Monoclinic SrYLuF8 from first principles

This crystal was derived from SrY2F8 (C2/m; itself a constructed crystal) by replacing 50% of the Y by Lu in an ordered pattern, then rearranging the Lu and Y atoms into a pattern of space group C2/c.

Method
Structure relaxed by HSE06 in the program VASP. Relaxed separately: r2SCAN (VASP), the machine-learned potential PET-MAD-S 1.6 and PBEsol (GPAW).

Computing times, on virtual CPUs of a shared Intel Xeon server
Method | k-points | One run
HSE06 (VASP) | 2×2×2 | not given
PBEsol (GPAW) | 4×4×4 | 5.5 min on 8 CPUs
r2SCAN (VASP) | 4×4×4 | not given
r2SCANh (VASP) | 2×2×2 | not given
PET-MAD-S 1.6 | n/a | under 1 s on 1 CPU
One run is the wall time to compute the 22-atom cell from scratch, at fixed geometry with those k-points, plus any analysis of its bands, orbitals and charges, which differs between methods. Semilocal runs correct the energies, forces and stresses of HSE06 (VASP) for a coarse k-mesh, and a single run's time leaves them out.

The HSE06 k-mesh is coarse, which can put its gap about 0.1 eV off.

Properties
Property | Method and value
Band gap (eV) | HSE06 gives 9.35, r2SCAN gives 7.45, PBEsol gives 6.71
Formation energy (eV/atom) | HSE06 gives −4.245, r2SCAN gives −4.409, PET-MAD-S 1.6 gives −4.417, PBEsol gives −4.055
Volume per atom (Å³) | HSE06 gives 13.20, r2SCAN gives 12.98, PET-MAD-S 1.6 gives 12.93, PBEsol gives 12.80
Bulk modulus (GPa) | PET-MAD-S 1.6 gives 92
Harmonic-mean electron mass (m_e) | r2SCAN gives 0.833, PBEsol gives 0.681

Stability
At 0 K, PET-MAD-S 1.6 finds it unstable, with imaginary vibration at the zone centre (down to 43i cm⁻¹).

Structure
Monoclinic, C2/c (No. 15), with a = 9.778 Å, b = 10.228 Å, c = 6.883 Å, β = 122.4°
F 8f (0.249, 0.0005, 0.499), 8f (0.356, 0.2528, 0.225), 8f (0.035, 0.3864, 0.097), 8f (0.036, 0.1123, 0.097)
Sr 4d (1/4, 3/4, 0)
Lu 4e (0, 0.0707, 3/4)
Y 4e (0, 0.5733, 1/4)

Y has 8 F at 2.24 to 2.29 Å; Lu has 8 F at 2.22 to 2.27 Å.